Relaxed surfaces of ScFe4P2 (P42/mnm)

Miller indices refer to the conventional cell with roughly a = 7.1 Å, c = 3.5 Å. A slab's termination, or an adsorbate's site, needn't be the most stable one. Unless it was free, the lattice is the bulk crystal's, which may come from another functional.

A (110) slab (24 Fe, 12 P and 6 Sc atoms, net moment 60.7 μB), relaxed in r2SCAN with the first 14 atoms held:
42
Lattice="3.523 0 0 0 10.1932 0 0 0 28.9028" pbc="T T F"
Sc 1.761 0 12.547
P 1.761 2.972 12.547
Sc 0 5.097 12.547
P 1.761 7.221 12.547
Fe 0 2.164 13.834
Fe 0 8.029 13.834
P 0 0 14.671
Fe 1.761 3.81 14.711
Fe 1.761 6.384 14.711
Fe 1.761 1.287 15.479
P 0 5.097 15.519
Fe 1.761 8.906 15.479
Fe 0 2.932 16.356
Fe 0 7.261 16.356
P 1.761 2.156 7.329
P 1.761 8.037 7.329
Sc 0 0 7.645
Sc 1.761 5.097 7.708
Fe 0 2.937 8.64
Fe 0 7.256 8.64
Fe 1.761 1.298 9.592
P 0 5.097 9.628
Fe 1.761 8.895 9.592
P 0 0 10.416
Fe 1.761 3.786 10.383
Fe 1.761 6.408 10.383
Fe 0 2.166 11.257
Fe 0 8.027 11.257
Sc 0 0 17.641
P 1.761 2.112 17.649
Sc 1.761 5.097 17.622
P 1.761 8.081 17.649
Fe 0 2.934 18.898
Fe 0 7.259 18.898
Fe 1.761 1.269 19.83
P 0 5.097 19.828
Fe 1.761 8.924 19.83
Fe 1.761 3.756 20.49
Fe 1.761 6.437 20.49
P 0 0 20.723
Fe 0 2.252 21.3
Fe 0 7.941 21.3

A (221) slab (48 Fe, 24 P and 12 Sc atoms, net moment 122.7 μB), relaxed in r2SCAN with the first 30 atoms held:
84
Lattice="10.1932 0 0 5.0966 8.696 0 0 0 26.9449" pbc="T T F"
P 5.097 1.61 11.236
Sc 10.193 5.709 11.58
P 10.193 1.112 11.923
Fe 8.906 3.013 12.301
Fe 11.48 3.013 12.301
Fe 2.164 0.622 12.602
Fe 8.029 0.622 12.602
Fe 2.932 4.955 12.622
Fe 7.261 4.955 12.622
Sc 5.097 7.136 12.612
P 8.069 7.136 12.612
P 12.317 7.136 12.612
Fe 3.81 2.563 12.923
Fe 6.384 2.563 12.923
P 5.097 4.464 13.301
Sc 10.193 8.563 13.644
P 10.193 3.967 13.988
Fe 8.906 5.868 14.365
Fe 11.48 5.868 14.365
P 2.972 1.295 14.677
P 7.221 1.295 14.677
Sc 10.193 1.295 14.677
Fe 2.164 3.476 14.666
Fe 8.029 3.476 14.666
Fe 7.261 7.809 14.687
Fe 13.126 7.809 14.687
Fe 3.81 5.418 14.988
Fe 6.384 5.418 14.988
P 5.097 7.319 15.365
Sc 5.097 2.722 15.709
P 5.097 4.095 7.746
Sc 5.097 8.597 7.774
P 2.036 1.533 8.27
P 8.157 1.533 8.27
Fe 3.801 5.961 8.339
Fe 6.392 5.961 8.339
Fe 2.924 3.664 8.457
Fe 7.269 3.664 8.457
Sc 5.097 1.56 8.572
Fe 7.942 8.083 8.561
Fe 12.444 8.083 8.561
P 10.193 7.617 8.653
Fe 8.877 5.753 8.932
Fe 11.509 5.753 8.932
Sc 10.193 2.841 9.594
P 5.097 7.006 9.932
Fe 1.313 0.212 10.237
Fe 8.88 0.212 10.237
Fe 2.927 2.084 10.483
Fe 7.266 2.084 10.483
P 8.072 4.3 10.54
P 12.315 4.3 10.54
Sc 5.097 4.273 10.574
Fe 7.243 6.478 10.591
Fe 13.143 6.478 10.591
Fe 8.959 8.331 10.764
Fe 11.427 8.331 10.764
P 10.193 6.897 16.008
Fe 3.846 0.128 16.569
Fe 6.347 0.128 16.569
Fe 2.145 1.967 16.699
Fe 8.048 1.967 16.699
P 2.982 4.149 16.738
P 7.211 4.149 16.738
Sc 10.193 4.176 16.701
Fe 8.037 6.349 16.739
Fe 12.349 6.349 16.739
Fe 6.415 8.247 17.104
Fe 13.971 8.247 17.104
P 10.193 1.436 17.385
Sc 5.097 5.641 17.718
Fe 3.792 2.703 18.345
Fe 6.401 2.703 18.345
P 5.097 0.848 18.668
Sc 10.193 6.89 18.703
Fe 2.876 0.379 18.777
Fe 7.317 0.379 18.777
Fe 8.036 4.767 18.798
Fe 12.351 4.767 18.798
Fe 8.851 2.505 18.92
Fe 11.535 2.505 18.92
P 7.252 6.901 18.913
P 13.135 6.901 18.913
P 10.193 4.335 19.525

A (211) slab (40 Fe, 20 P and 10 Sc atoms, net moment 101 μB), relaxed in r2SCAN:
70
Lattice="8.0226 0 0 -3.0941 9.5928 0 0 0 25.999" pbc="T T F"
P 4.23 1.663 7.509
Fe 2.299 9.271 7.517
P 0.348 1.161 7.922
Fe 3.374 7.044 8.004
P 1.178 7.314 7.961
Fe 2.198 2.527 8.098
Sc -0.687 9.106 8.34
Fe -0.076 3.402 8.428
Sc 4.915 4.118 8.457
Fe 1.836 5.115 8.466
Fe -0.508 5.915 8.497
P 5.483 6.825 8.731
Fe 6.247 1.493 8.816
Fe 4.466 8.913 9.078
Fe 3.875 1.578 9.856
Fe 2.088 8.874 9.869
P 2.775 3.655 10.001
P 6.743 3.161 10.364
Fe 0.548 7.01 10.405
Fe 0.665 4.493 10.498
Fe -1.664 5.451 10.574
Sc 0.9 1.443 10.66
Sc 3.493 6.263 10.717
Fe -1.917 7.943 10.784
P 0.005 9.254 10.948
Fe 4.676 3.588 11.284
P 3.986 8.892 11.336
Fe 5.933 1.314 11.463
Fe 2.314 3.678 12.263
P 1.309 5.783 12.273
Fe 3.561 1.442 12.381
P 5.312 5.335 12.671
Fe -0.786 6.619 12.698
Sc -0.63 3.558 13
Fe 4.839 7.572 13.033
Sc 1.834 8.355 13
Fe -1.17 9.138 12.966
Fe 7.549 0.497 13.301
P 1.45 1.781 13.328
Fe 3.202 5.674 13.618
P 5.454 1.333 13.726
Fe 4.449 3.438 13.736
Fe 0.829 5.802 14.536
Fe 2.087 3.528 14.715
P -0.317 7.817 14.663
P 3.663 7.455 15.051
Fe -2.437 8.766 15.215
Sc 3.27 0.853 15.282
Sc 5.863 5.673 15.339
Fe 0.404 1.665 15.425
Fe 6.098 2.624 15.501
Fe 6.215 0.107 15.594
P 0.02 3.955 15.635
P 3.988 3.462 15.998
Fe 2.888 5.538 16.143
Fe 1.581 7.835 16.13
Fe -0.797 7.796 16.921
Fe 0.516 5.623 17.183
P 1.279 0.291 17.268
Fe 7.271 1.201 17.502
Fe 4.927 2.001 17.533
Sc 1.847 2.998 17.542
Fe -1.184 3.715 17.571
Sc 4.356 7.603 17.659
Fe 4.565 4.589 17.901
Fe 3.389 0.072 17.995
P 2.491 9.395 18.038
P -1.608 5.955 18.077
P 2.533 5.454 18.49
Fe 1.37 7.439 18.482

A (201) slab (40 Fe, 20 P and 10 Sc atoms, net moment 102.4 μB), relaxed in r2SCAN:
70
Lattice="7.2077 0 0 0 10.0795 0 0 0 27.1291" pbc="T T F"
Fe 4.704 1.87 7.556
P 5.097 4.136 7.56
Fe 4.213 9.386 7.774
P 2.153 8.508 8.066
Sc 3.575 6.27 8.154
Fe 2.468 0.79 8.349
Fe 3.039 3.323 8.476
P 6.035 0.306 8.596
Fe 6.523 5.523 8.745
Fe 5.968 8.064 8.955
P 1.463 4.828 9.185
Sc 0.023 2.535 9.26
Fe 1.108 7.095 9.606
Fe 0.687 9.531 9.567
Fe 4.267 1.501 9.899
Fe 4.816 4.088 9.965
P 5.077 6.394 10.331
Sc 3.495 8.664 10.53
P 2.083 0.982 10.627
Fe 2.435 3.267 10.813
Fe 2.925 5.711 10.859
Fe 6.05 0.223 11.073
Fe 6.577 7.863 11.294
P 5.676 2.539 11.477
Sc 0 4.923 11.69
P 1.495 7.224 11.927
Fe 0.604 1.966 12.106
Fe 1.149 9.534 12.117
Fe 4.245 4.091 12.469
Fe 4.735 6.601 12.595
P 5.096 8.896 12.719
Sc 3.621 1.125 12.89
P 2.105 3.44 13.104
Fe 2.445 5.703 13.373
Fe 2.975 8.234 13.428
Fe 6.579 0.271 13.701
Fe 6.048 2.802 13.756
P 5.708 5.065 14.025
Sc 0.018 7.38 14.239
P 1.492 9.688 14.41
Fe 1.131 1.904 14.534
Fe 0.641 4.414 14.66
Fe 4.207 6.539 15.023
Fe 4.753 9.05 15.012
P 5.099 1.281 15.202
Sc 3.603 3.582 15.439
P 2.072 5.966 15.652
Fe 2.973 0.642 15.835
Fe 2.446 8.283 16.056
Fe 6.529 2.794 16.27
Fe 6.039 5.238 16.316
P 5.687 7.523 16.503
Sc 7.099 9.921 16.599
P 1.473 2.111 16.798
Fe 1.212 4.417 17.164
Fe 0.663 7.004 17.23
Fe 4.712 1.41 17.523
Fe 4.291 9.054 17.562
P 5.067 3.677 17.944
Sc 3.626 5.97 17.869
Fe 2.364 0.442 18.174
Fe 2.92 2.983 18.384
P 2.431 8.199 18.533
Fe 6.643 5.182 18.653
Fe 6.072 7.715 18.781
Sc 7.179 2.236 18.975
P 5.756 10.077 19.063
Fe 0.61 9.198 19.355
P 1.493 4.369 19.569
Fe 1.1 6.635 19.573
